Relaxed structures from a DFT study of N on O's site in amorphous In-Ga-Zn oxide (In:Ga:Zn = 10:1:1)

They can include metastable forms and reference structures, such as a clean host or a free molecule. Learned potentials proposed many of the starting structures, and made any amorphous part.

A periodic cell (Ga6In60NO104Zn6, charge +1), relaxed in r2SCAN:
177
Lattice="13.3438 0 0 0 13.3438 0 0 0 13.3438" pbc="T T T"
O 5.956 0.925 0.21
O 3.21 1.696 0.167
In 8.174 7.101 0.185
In 11.839 1.56 0.314
O 0.302 2.763 0.333
O 4.196 5.943 0.31
O 6.501 9.086 0.365
O 6.922 5.45 0.542
O 9.261 9.012 0.511
Ga 11.118 9.3 0.457
In 3.379 3.892 0.595
O 4.154 11.753 0.728
O 8.072 12.135 0.682
O 1.21 10.704 0.798
O 11.451 11.127 0.839
In 6.616 2.93 1.155
O 10.728 3.051 1.295
Ga 1.751 8.974 1.275
In 5.236 10.192 1.619
O 11.606 8.094 1.72
O 3.545 8.958 1.655
In 9.937 12.496 1.688
In 4.78 0.124 1.822
In 10.836 6.085 1.79
Zn 0.335 3.578 2.014
O 12.824 5.414 2.036
In 5.362 5.826 2.028
In 13.213 11.739 2.05
O 11.965 0.2 2.105
O 5.008 3.754 2.155
O 2.186 4.181 2.341
O 8.883 6.894 2.287
In 9.208 8.876 2.836
O 6.287 1.273 2.877
O 1.326 8.202 2.919
O 5.898 11.855 2.914
O 9.164 0.539 3.035
O 3.246 0.93 2.997
In 9.709 2.564 3.029
O 7.846 3.545 2.989
O 9.358 10.927 3.003
O 10.374 4.766 3.448
O 3.849 6.447 3.368
N 13.014 5.936 3.489
In 1.792 6.02 3.47
O 12.514 10.384 3.507
O 5.457 9.085 3.626
O 0.247 2.676 3.707
O 6.565 6.198 3.673
In 12.679 8.265 3.673
In 3.301 8.728 3.766
O 0.713 12.684 3.774
In 2.569 2.788 3.924
In 7.456 13.077 3.882
In 8.452 5.389 3.978
In 12.481 0.813 4.166
O 3.215 10.795 4.151
In 6.293 2.791 4.334
O 10.675 8.338 4.324
Zn 10.646 10.828 4.405
In 2.749 12.893 4.449
In 12.18 4.18 4.483
Ga 6.464 7.83 4.511
O 10.999 2.35 4.701
O 8.036 8.724 4.688
In 5.316 10.933 4.77
O 4.428 3.508 4.872
O 11.566 12.382 5.164
O 2.058 4.749 5.261
O 2.728 7.457 5.334
In 4.067 5.712 5.408
In 0.072 11.203 5.353
O 7.184 1.165 5.563
O 2.561 1.57 5.646
O 7.133 11.743 5.586
O 0.204 9.066 5.69
O 7.468 3.946 5.811
O 8.873 6.315 5.838
Ga 9.505 8.197 5.785
O 4.46 12.653 5.753
O 5.697 7.114 6.027
O 12.962 1.12 6.244
O 9.877 10.246 6.163
O 1.719 12.197 6.271
O 12.324 4.498 6.527
O 4.674 9.886 6.507
In 3.881 2.815 6.846
Zn 0.857 5.138 6.766
In 11.416 2.168 6.999
In 8.332 2.256 6.985
In 6.936 5.62 7.001
In 1.872 8.25 6.969
In 5.992 13.273 7.038
In 10.767 12.155 7.147
O 9.869 0.693 7.182
In 1.342 0.75 7.18
O 4.706 4.792 7.223
O 10.546 7.712 7.248
In 8.069 10.649 7.196
In 3.366 11.314 7.229
In 10.458 5.588 7.35
In 12.247 8.794 7.38
O 12.523 10.999 7.416
O 0.254 7.063 7.573
O 5.514 1.873 7.675
O 10.01 3.519 7.687
In 5.407 8.498 7.831
O 7.548 8.791 7.918
O 1.963 10.003 8.213
O 3.428 7.675 8.282
O 2.597 1.966 8.361
O 1.915 5.038 8.449
O 7.021 12.023 8.416
O 8.527 5.654 8.499
O 4.359 12.573 8.536
O 6.077 6.667 8.723
O 9.677 11.142 8.731
O 12.145 1.858 9.046
O 7.805 2.572 8.964
In 4.052 5.817 9.034
O 1.193 12.944 9.022
O 11.544 5.593 9.177
In 0.306 10.989 9.279
In 0.267 6.098 9.483
O 12.456 9.122 9.489
In 5.763 2.719 9.596
Ga 8.32 4.196 9.644
In 7.889 7.435 9.567
O 4.879 9.638 9.613
In 3.089 0.284 9.871
In 2.101 3.4 9.87
In 11.468 3.592 9.905
Zn 8.562 12.127 9.95
O 4.07 3.967 9.993
In 2.893 9.056 9.979
In 5.638 11.706 10.145
In 10.555 9.751 10.192
O 0.205 4.09 10.334
O 12.121 12.128 10.273
In 13.164 0.634 10.359
O 6.742 4.352 10.543
O 1.611 7.392 10.523
O 9.679 7.9 10.467
O 4.794 1.25 10.672
O 9.691 4.452 10.813
O 1.674 1.573 10.937
O 7.31 13.092 10.948
Zn 10.708 6.356 10.989
O 4.432 6.727 11.014
O 1.335 10.247 11.035
O 3.734 12.081 11.148
O 6.866 10.272 11.159
O 9.618 11.115 11.512
O 12.569 6.39 11.62
O 7.141 7.198 11.625
In 0.118 8.466 11.609
In 5.572 8.677 11.641
O 11.592 3.122 12.025
In 5.754 5.372 12.043
O 3.569 9.068 12.111
O 11.756 9.495 12.107
In 11.449 12.002 12.225
Ga 4.707 1.661 12.415
In 13.32 4.498 12.388
In 2.78 6.821 12.371
O 13.119 0.217 12.516
O 2.035 4.778 12.474
In 2.786 11.009 12.629
In 7.961 0.449 12.755
O 5.167 3.431 12.756
In 8.025 10.458 12.843
Zn 1.454 1.365 12.881
In 9.727 3.799 12.862
O 10.24 0.247 13.073
O 8.182 2.495 13.201
O 9.97 5.873 13.203
O 1.2 7.84 13.318

A periodic cell (Ga6In60NO104Zn6, charge +1), relaxed in HSE06:
177
Lattice="13.3438 0 0 0 13.3438 0 0 0 13.3438" pbc="T T T"
O 5.936 0.941 0.225
O 3.188 1.752 0.15
In 8.2 7.098 0.168
In 11.835 1.56 0.321
O 0.275 2.777 0.336
O 4.195 5.956 0.327
O 6.486 9.138 0.363
Ga 11.108 9.307 0.446
O 6.913 5.507 0.533
O 9.252 9.003 0.484
In 3.388 3.916 0.605
O 4.159 11.757 0.74
O 8.086 12.146 0.666
O 1.233 10.72 0.813
O 11.463 11.132 0.81
In 6.611 2.916 1.169
O 10.692 3.012 1.291
Ga 1.76 8.986 1.287
In 5.233 10.204 1.635
O 11.577 8.104 1.726
O 3.549 8.977 1.681
In 9.936 12.494 1.687
In 4.791 0.114 1.836
In 10.843 6.082 1.782
Zn 0.359 3.587 2.015
O 12.823 5.422 2.033
In 5.362 5.836 2.032
O 11.97 0.183 2.11
In 13.212 11.731 2.057
O 5.032 3.774 2.154
O 8.907 6.894 2.276
O 2.208 4.166 2.36
In 9.247 8.855 2.83
O 6.277 1.284 2.895
O 1.336 8.197 2.923
O 5.898 11.864 2.933
O 9.142 0.519 3.039
O 3.257 0.907 3.003
In 9.706 2.54 3.033
O 7.857 3.535 3.007
O 9.424 10.889 2.963
O 10.379 4.763 3.43
O 3.849 6.441 3.385
N 13.027 5.92 3.455
In 1.799 6.007 3.47
O 12.549 10.374 3.51
O 6.592 6.219 3.641
O 5.46 9.095 3.647
O 0.251 2.678 3.703
In 12.692 8.255 3.665
In 3.306 8.73 3.776
O 0.716 12.679 3.779
In 2.576 2.767 3.921
In 7.435 13.103 3.91
In 8.464 5.395 3.953
In 12.499 0.81 4.168
O 3.23 10.79 4.172
In 6.288 2.807 4.339
O 10.703 8.364 4.332
Zn 10.662 10.813 4.409
In 2.751 12.875 4.447
In 12.175 4.175 4.469
Ga 6.475 7.83 4.505
O 11.012 2.332 4.673
O 8.061 8.698 4.666
In 5.318 10.935 4.786
O 4.419 3.497 4.871
O 11.59 12.368 5.181
O 2.058 4.783 5.262
In 4.052 5.721 5.421
O 2.758 7.491 5.358
In 0.075 11.188 5.36
O 7.163 1.175 5.582
O 2.564 1.563 5.638
O 7.127 11.751 5.591
O 0.203 9.06 5.706
O 7.433 3.944 5.82
O 8.884 6.298 5.818
Ga 9.519 8.179 5.77
O 4.454 12.646 5.769
O 5.713 7.101 6.017
O 12.977 1.167 6.241
O 9.844 10.261 6.166
O 1.72 12.184 6.268
O 12.31 4.576 6.478
O 4.703 9.906 6.538
In 3.883 2.808 6.835
Zn 0.84 5.16 6.759
In 11.384 2.103 7.01
In 8.322 2.263 6.977
In 6.945 5.622 6.986
In 1.876 8.252 6.983
In 10.749 12.109 7.142
In 5.975 13.271 7.052
In 1.346 0.733 7.16
O 9.854 0.651 7.179
O 4.675 4.791 7.215
O 10.566 7.694 7.219
In 8.049 10.648 7.209
In 3.366 11.308 7.23
In 10.47 5.568 7.332
In 12.254 8.782 7.391
O 12.517 10.984 7.422
O 10.001 3.498 7.586
O 0.27 7.088 7.612
O 5.48 1.854 7.695
In 5.397 8.487 7.838
O 7.523 8.802 7.936
O 1.978 9.997 8.218
O 2.586 1.951 8.33
O 3.431 7.664 8.295
O 1.887 5.035 8.446
O 7.003 12.022 8.417
O 8.529 5.646 8.49
O 4.343 12.554 8.551
O 6.081 6.654 8.704
O 9.666 11.124 8.741
O 7.778 2.604 8.937
In 4.061 5.812 9.038
O 1.189 12.939 9.01
O 12.107 1.853 9.069
O 11.558 5.548 9.161
In 0.309 10.98 9.28
In 0.278 6.089 9.496
O 12.446 9.137 9.487
In 5.746 2.723 9.595
Ga 8.299 4.206 9.65
In 7.885 7.432 9.551
O 4.878 9.616 9.63
In 2.088 3.378 9.81
In 3.088 0.277 9.873
In 11.488 3.586 9.94
O 4.044 3.958 9.961
In 2.896 9.046 9.988
Zn 8.552 12.115 9.962
In 5.627 11.696 10.146
In 10.557 9.743 10.205
In 13.163 0.62 10.341
O 12.141 12.116 10.291
O 0.225 4.08 10.352
O 9.683 7.889 10.42
O 6.721 4.353 10.545
O 1.614 7.391 10.535
O 4.77 1.277 10.684
O 9.686 4.423 10.803
O 1.667 1.566 10.902
Zn 10.721 6.351 10.938
O 4.433 6.711 11.027
O 1.348 10.238 11.027
O 7.312 13.1 10.957
O 6.854 10.3 11.173
O 3.737 12.089 11.158
O 9.627 11.103 11.52
O 12.576 6.383 11.594
O 7.148 7.23 11.613
In 0.131 8.469 11.611
In 5.581 8.695 11.652
O 11.591 3.156 12.044
In 5.761 5.385 12.054
O 3.585 9.073 12.114
O 11.754 9.447 12.102
In 11.431 12.032 12.221
Ga 4.694 1.692 12.426
In 13.325 4.508 12.389
In 2.786 6.826 12.382
O 13.091 0.254 12.489
O 2.011 4.822 12.554
In 2.808 11.004 12.633
In 7.945 0.457 12.758
Zn 1.438 1.417 12.849
O 5.172 3.453 12.77
In 8.02 10.467 12.848
In 9.721 3.786 12.862
O 10.236 0.255 13.083
O 8.165 2.499 13.206
O 9.966 5.846 13.217
O 1.22 7.871 13.313

A periodic cell (Ga6In60NO104Zn6, net moment 1 μB), relaxed in r2SCAN:
177
Lattice="13.3438 0 0 0 13.3438 0 0 0 13.3438" pbc="T T T"
O 5.991 0.919 0.221
O 3.283 1.633 0.198
In 8.239 7.045 0.165
In 11.878 1.513 0.312
O 4.187 5.936 0.302
O 0.367 2.604 0.359
O 6.485 9.134 0.371
O 6.923 5.449 0.541
O 9.282 8.986 0.491
Ga 11.144 9.292 0.468
In 3.373 3.869 0.586
O 4.119 11.79 0.738
O 8.074 12.122 0.693
O 1.206 10.699 0.796
O 11.46 11.111 0.862
In 6.629 2.949 1.154
O 12.816 5.146 1.186
O 10.668 2.923 1.284
Ga 1.754 8.967 1.257
In 5.223 10.236 1.617
In 11.032 6.046 1.694
O 11.662 8.099 1.738
O 3.545 8.985 1.658
In 9.939 12.48 1.702
In 4.735 0.182 1.808
Zn 0.27 3.568 1.988
In 5.34 5.84 2.02
O 11.955 0.171 2.128
O 5.009 3.765 2.149
In 13.222 11.739 2.059
O 9.008 6.861 2.237
O 2.158 4.173 2.325
In 9.237 8.848 2.809
O 6.268 1.31 2.879
O 1.324 8.187 2.892
O 5.851 11.892 2.922
O 3.224 0.959 3.028
In 9.699 2.537 3.041
O 7.86 3.567 3.006
O 9.372 10.896 2.992
O 9.141 0.516 3.051
O 10.452 4.759 3.355
In 1.729 6.004 3.401
O 3.81 6.442 3.358
O 12.554 10.401 3.533
O 6.61 6.241 3.6
O 5.44 9.104 3.63
O 0.226 2.691 3.702
In 12.701 8.305 3.751
In 3.282 8.731 3.762
O 0.709 12.708 3.788
In 2.533 2.811 3.941
In 8.524 5.444 3.872
N 13.009 6.109 3.895
In 7.416 13.095 3.883
In 12.457 0.811 4.176
O 3.18 10.796 4.194
In 6.274 2.826 4.34
O 10.679 8.448 4.349
Zn 10.634 10.794 4.42
In 12.18 4.185 4.478
Ga 6.456 7.838 4.488
In 2.732 12.915 4.472
O 10.985 2.352 4.709
O 8.042 8.704 4.653
In 5.293 10.945 4.774
O 4.4 3.525 4.879
O 11.539 12.371 5.164
O 2.024 4.765 5.256
In 4.019 5.727 5.402
O 2.747 7.495 5.356
In 0.066 11.236 5.378
O 7.155 1.168 5.564
O 7.112 11.75 5.585
O 2.528 1.603 5.677
O 0.216 9.1 5.73
O 7.424 3.928 5.838
O 8.901 6.295 5.782
Ga 9.493 8.203 5.782
O 4.442 12.67 5.756
O 5.699 7.102 5.998
O 9.841 10.258 6.189
O 12.934 1.093 6.257
O 1.706 12.231 6.3
O 12.322 4.435 6.54
O 4.697 9.917 6.531
Zn 0.838 5.138 6.789
In 3.839 2.847 6.873
In 8.323 2.25 6.973
In 11.418 2.191 7.018
In 6.934 5.618 6.977
In 1.859 8.25 6.987
In 5.968 13.292 7.045
O 9.87 0.701 7.2
In 1.316 0.789 7.218
O 4.657 4.816 7.22
O 10.54 7.7 7.235
In 8.039 10.661 7.208
In 3.352 11.322 7.23
In 10.746 12.159 7.154
In 10.458 5.57 7.341
In 12.235 8.793 7.39
O 12.502 11.008 7.422
O 9.965 3.516 7.644
O 0.244 7.06 7.592
O 5.474 1.888 7.68
In 5.402 8.492 7.823
O 7.545 8.782 7.903
O 1.96 10.012 8.222
O 3.43 7.685 8.283
O 2.562 2.009 8.408
O 7.009 12.045 8.419
O 1.88 5.027 8.493
O 8.524 5.652 8.482
O 4.349 12.579 8.537
O 6.071 6.66 8.703
O 9.656 11.142 8.743
O 7.794 2.557 8.958
In 4.031 5.824 9.036
O 1.191 12.952 9.04
O 12.2 1.88 9.051
O 11.54 5.552 9.16
In 0.295 11.004 9.277
In 0.248 6.102 9.524
O 12.448 9.138 9.487
In 5.763 2.74 9.591
Ga 8.344 4.177 9.622
In 7.877 7.423 9.562
O 4.887 9.642 9.609
In 3.094 0.305 9.87
In 2.091 3.435 9.995
In 11.525 3.584 9.975
O 4.077 3.982 10.005
In 2.903 9.076 9.987
Zn 8.563 12.127 9.971
In 5.639 11.709 10.148
In 10.543 9.749 10.192
O 12.096 12.134 10.252
In 13.167 0.626 10.39
O 9.672 7.894 10.445
O 0.199 4.13 10.466
O 6.762 4.37 10.524
O 1.644 7.407 10.514
O 4.814 1.255 10.664
O 9.707 4.411 10.803
O 1.69 1.551 10.974
Zn 10.702 6.348 10.987
O 4.451 6.737 11.014
O 1.332 10.265 11.034
O 7.314 13.088 10.968
O 3.74 12.095 11.148
O 6.878 10.272 11.153
O 12.574 6.479 11.535
O 9.618 11.105 11.521
O 7.15 7.204 11.635
In 0.124 8.481 11.592
In 5.58 8.687 11.661
In 5.764 5.367 12.035
O 11.602 3.058 12.055
O 3.578 9.093 12.111
O 11.768 9.527 12.112
In 11.469 11.965 12.229
In 2.776 6.789 12.342
Ga 4.756 1.646 12.411
O 2.077 4.716 12.411
O 13.135 0.117 12.515
In 13.296 4.567 12.558
In 2.778 11.026 12.626
In 7.99 0.443 12.771
O 5.174 3.428 12.752
In 8.032 10.448 12.85
Zn 1.511 1.296 12.91
In 9.757 3.76 12.866
O 10.25 0.211 13.079
O 9.998 5.853 13.139
O 8.159 2.507 13.164
O 1.22 7.837 13.293

A periodic cell (Ga6In60NO104Zn6, net moment 1 μB), relaxed in HSE06:
177
Lattice="13.3438 0 0 0 13.3438 0 0 0 13.3438" pbc="T T T"
In 8.261 7.047 0.144
O 5.97 0.937 0.238
O 3.262 1.689 0.184
In 11.868 1.515 0.314
O 4.194 5.956 0.317
O 0.339 2.604 0.365
O 6.467 9.188 0.367
O 6.921 5.502 0.532
O 9.272 8.982 0.466
Ga 11.134 9.303 0.454
In 3.384 3.897 0.594
O 4.122 11.796 0.748
O 8.085 12.133 0.679
O 1.227 10.716 0.812
O 11.47 11.119 0.835
In 6.621 2.931 1.174
O 12.803 5.147 1.179
O 10.635 2.892 1.281
Ga 1.764 8.979 1.269
In 5.217 10.25 1.633
In 11.037 6.049 1.678
O 11.633 8.112 1.739
O 3.548 9.005 1.683
In 9.937 12.481 1.698
In 4.745 0.173 1.824
Zn 0.294 3.582 1.982
In 5.345 5.849 2.023
O 11.956 0.157 2.134
O 5.027 3.786 2.141
In 13.218 11.732 2.067
O 9.029 6.864 2.219
O 2.178 4.169 2.344
In 9.285 8.83 2.799
O 6.261 1.323 2.902
O 1.337 8.18 2.895
O 5.85 11.902 2.939
O 3.234 0.938 3.034
In 9.695 2.514 3.042
O 7.873 3.561 3.036
O 9.433 10.864 2.953
O 9.118 0.497 3.054
O 10.463 4.766 3.337
In 1.746 5.995 3.414
O 3.818 6.439 3.377
O 12.584 10.391 3.536
O 6.635 6.256 3.57
O 0.227 2.701 3.7
O 5.445 9.111 3.651
In 8.542 5.457 3.837
In 12.719 8.299 3.751
In 3.29 8.732 3.771
O 0.71 12.703 3.792
In 2.541 2.797 3.938
N 13.027 6.106 3.884
In 7.396 13.116 3.911
In 12.474 0.811 4.177
O 3.199 10.793 4.201
In 6.281 2.834 4.363
O 10.706 8.458 4.353
Zn 10.642 10.788 4.426
In 12.172 4.181 4.464
Ga 6.47 7.835 4.48
In 2.735 12.896 4.468
O 8.071 8.673 4.625
O 10.996 2.338 4.68
In 5.294 10.943 4.79
O 4.4 3.513 4.875
O 11.559 12.361 5.178
O 2.031 4.783 5.257
In 4.012 5.733 5.415
O 2.773 7.52 5.377
In 0.064 11.224 5.384
O 7.144 1.166 5.592
O 7.106 11.747 5.588
O 2.534 1.595 5.665
O 0.214 9.094 5.742
O 8.907 6.273 5.762
Ga 9.509 8.18 5.762
O 4.436 12.659 5.773
O 7.384 3.909 5.881
O 5.718 7.089 5.987
O 9.816 10.264 6.191
O 12.949 1.134 6.253
O 1.709 12.213 6.292
O 12.305 4.466 6.508
O 4.708 9.925 6.553
Zn 0.82 5.139 6.78
In 3.842 2.84 6.859
In 8.319 2.247 6.985
In 11.405 2.163 7.025
In 6.949 5.623 6.965
In 1.861 8.243 6.999
In 5.95 13.288 7.06
O 9.875 0.679 7.198
In 1.324 0.766 7.193
O 4.62 4.813 7.216
O 10.563 7.675 7.201
In 8.028 10.66 7.22
In 3.35 11.313 7.234
In 10.736 12.13 7.151
In 10.464 5.55 7.338
In 12.24 8.78 7.397
O 12.497 10.996 7.424
O 9.958 3.503 7.574
O 0.253 7.076 7.62
O 5.44 1.868 7.701
In 5.391 8.483 7.827
O 7.519 8.796 7.92
O 1.97 10.001 8.224
O 3.431 7.67 8.294
O 2.551 1.99 8.375
O 6.992 12.043 8.419
O 1.847 5.02 8.486
O 8.526 5.648 8.481
O 4.334 12.561 8.55
O 6.076 6.651 8.683
O 9.649 11.133 8.747
O 7.769 2.579 8.949
In 4.045 5.819 9.042
O 1.189 12.944 9.024
O 12.169 1.882 9.072
O 11.553 5.516 9.152
In 0.298 10.991 9.274
In 0.257 6.094 9.534
In 7.872 7.424 9.548
O 12.437 9.149 9.48
In 5.742 2.745 9.591
Ga 8.321 4.186 9.632
O 4.884 9.623 9.621
In 3.093 0.298 9.871
In 2.069 3.408 9.92
In 11.541 3.582 10.011
O 4.041 3.972 9.976
In 2.905 9.063 9.994
Zn 8.554 12.117 9.982
In 5.628 11.697 10.148
In 10.548 9.747 10.201
O 12.111 12.116 10.26
In 13.164 0.609 10.366
O 9.676 7.89 10.401
O 0.218 4.126 10.489
O 6.734 4.378 10.521
O 1.647 7.405 10.525
O 4.791 1.28 10.678
O 9.698 4.386 10.796
O 1.68 1.544 10.935
Zn 10.711 6.348 10.949
O 4.452 6.723 11.027
O 1.344 10.254 11.023
O 7.313 13.092 10.98
O 6.865 10.295 11.164
O 3.741 12.101 11.156
O 12.579 6.481 11.515
O 9.624 11.095 11.525
O 7.155 7.237 11.622
In 0.135 8.481 11.595
In 5.585 8.703 11.67
In 5.772 5.383 12.05
O 11.595 3.089 12.076
O 3.592 9.101 12.11
O 11.771 9.498 12.105
In 11.454 11.991 12.223
Ga 4.743 1.678 12.422
In 2.779 6.788 12.353
O 13.098 0.15 12.481
O 2.058 4.758 12.486
In 13.299 4.578 12.568
In 2.799 11.019 12.629
In 7.974 0.452 12.774
O 5.181 3.451 12.762
Zn 1.498 1.35 12.874
In 9.748 3.753 12.87
In 8.025 10.459 12.852
O 10.243 0.216 13.086
O 9.991 5.836 13.14
O 8.146 2.509 13.182
O 1.242 7.868 13.288

A periodic cell (Ga6In60NO104Zn6, charge -1), relaxed in r2SCAN:
177
Lattice="13.3438 0 0 0 13.3438 0 0 0 13.3438" pbc="T T T"
O 6.035 0.95 0.235
O 3.329 1.607 0.192
In 8.341 6.971 0.186
In 11.922 1.466 0.308
O 0.417 2.533 0.339
O 4.168 5.927 0.288
O 6.436 9.224 0.349
Ga 11.12 9.304 0.439
O 9.259 8.975 0.466
In 3.374 3.852 0.561
O 6.921 5.455 0.567
O 4.083 11.836 0.747
O 8.091 12.138 0.694
O 1.198 10.69 0.787
O 11.459 11.113 0.848
O 12.811 5.031 0.997
In 6.661 3.002 1.146
O 10.725 2.853 1.305
Ga 1.751 8.962 1.253
O 3.542 9.002 1.649
In 5.195 10.281 1.622
In 9.951 12.483 1.709
In 4.728 0.228 1.804
O 11.622 8.188 1.762
Zn 0.254 3.553 1.944
In 11.264 6.067 1.87
In 5.29 5.848 2.029
O 11.969 0.143 2.133
O 5.002 3.768 2.125
In 13.218 11.705 2.074
O 2.151 4.161 2.281
O 9.067 6.852 2.264
In 9.305 8.835 2.8
O 6.25 1.315 2.904
O 1.326 8.226 2.905
O 5.842 11.913 2.921
O 3.207 0.979 3.029
O 7.843 3.561 3.011
O 9.397 10.886 2.985
O 9.142 0.528 3.05
In 9.716 2.552 3.063
In 1.594 5.995 3.339
O 3.724 6.442 3.334
O 10.398 4.678 3.375
N 12.851 6.12 3.646
O 6.588 6.253 3.585
O 5.432 9.114 3.63
O 12.572 10.385 3.563
O 0.227 2.708 3.683
In 8.515 5.458 3.846
In 12.711 8.271 3.807
In 3.273 8.729 3.754
O 0.717 12.706 3.787
In 2.512 2.835 3.931
In 7.414 13.114 3.884
In 12.474 0.825 4.168
O 3.188 10.803 4.208
In 6.271 2.835 4.353
O 10.689 8.486 4.401
Zn 10.644 10.783 4.432
In 12.205 4.262 4.474
Ga 6.46 7.853 4.48
In 2.735 12.927 4.471
O 8.05 8.707 4.64
O 11.019 2.356 4.727
In 5.297 10.956 4.771
O 4.389 3.545 4.867
O 1.982 4.803 5.215
O 11.536 12.376 5.159
In 3.978 5.749 5.372
O 2.803 7.553 5.402
In 0.068 11.254 5.387
O 7.166 1.179 5.575
O 7.115 11.765 5.583
O 2.525 1.633 5.681
O 8.893 6.295 5.78
Ga 9.474 8.211 5.797
O 0.232 9.119 5.762
O 4.447 12.693 5.75
O 7.419 3.924 5.865
O 5.706 7.117 5.992
O 9.829 10.28 6.206
O 12.944 1.065 6.254
O 1.716 12.247 6.304
O 12.322 4.412 6.557
O 4.757 9.969 6.561
Zn 0.828 5.155 6.774
In 3.844 2.868 6.872
In 11.434 2.207 6.976
In 8.33 2.257 6.997
In 6.931 5.631 6.971
In 1.854 8.263 7.009
In 5.972 13.308 7.042
O 9.874 0.717 7.194
In 1.323 0.806 7.227
O 4.638 4.848 7.193
In 8.031 10.676 7.221
In 3.361 11.336 7.227
In 10.744 12.175 7.152
In 10.45 5.572 7.34
O 10.524 7.709 7.251
In 12.221 8.804 7.384
O 12.499 11.024 7.423
O 0.235 7.064 7.586
O 5.487 1.912 7.676
O 9.982 3.513 7.691
In 5.412 8.498 7.82
O 7.558 8.785 7.91
O 1.972 10.034 8.232
O 3.439 7.709 8.294
O 2.577 2.021 8.415
O 7.017 12.073 8.425
O 1.891 5.044 8.484
O 8.522 5.652 8.49
O 4.359 12.595 8.536
O 6.076 6.667 8.703
O 9.657 11.15 8.753
O 12.208 1.86 9.017
O 7.812 2.561 8.988
In 4.033 5.841 9.025
O 1.202 12.963 9.046
O 11.529 5.548 9.151
In 0.295 11.018 9.275
In 0.241 6.1 9.506
O 12.451 9.149 9.476
In 5.78 2.753 9.592
Ga 8.361 4.189 9.65
In 7.878 7.422 9.58
O 4.901 9.655 9.61
In 3.105 0.315 9.871
In 11.489 3.56 9.919
In 2.117 3.452 10.01
O 4.101 3.992 9.97
In 2.917 9.096 9.993
Zn 8.573 12.122 9.998
In 5.651 11.71 10.144
In 10.54 9.74 10.187
O 12.096 12.152 10.238
In 13.171 0.646 10.391
O 0.182 4.096 10.39
O 6.771 4.391 10.529
O 1.662 7.414 10.498
O 9.684 7.879 10.451
O 4.836 1.259 10.659
O 9.724 4.422 10.835
O 1.707 1.558 10.977
Zn 10.723 6.336 11.008
O 4.47 6.75 11.014
O 1.329 10.272 11.034
O 7.33 13.089 10.997
O 6.915 10.266 11.118
O 3.749 12.097 11.145
O 12.61 6.481 11.478
O 9.63 11.096 11.527
In 0.133 8.475 11.582
O 7.172 7.207 11.672
In 5.595 8.704 11.677
O 11.619 2.959 11.995
In 5.784 5.391 12.044
O 3.582 9.109 12.105
O 11.776 9.524 12.094
In 11.488 11.955 12.217
O 2.119 4.661 12.301
In 2.772 6.773 12.312
Ga 4.804 1.648 12.406
O 13.177 0.068 12.504
In 13.325 4.47 12.461
In 2.772 11.035 12.626
O 5.188 3.439 12.732
In 8.032 0.474 12.785
Zn 1.56 1.229 12.908
In 9.861 3.765 12.918
In 8.024 10.461 12.853
O 10.274 0.199 13.072
O 8.21 2.543 13.176
O 10.106 5.844 13.202
O 1.229 7.821 13.289
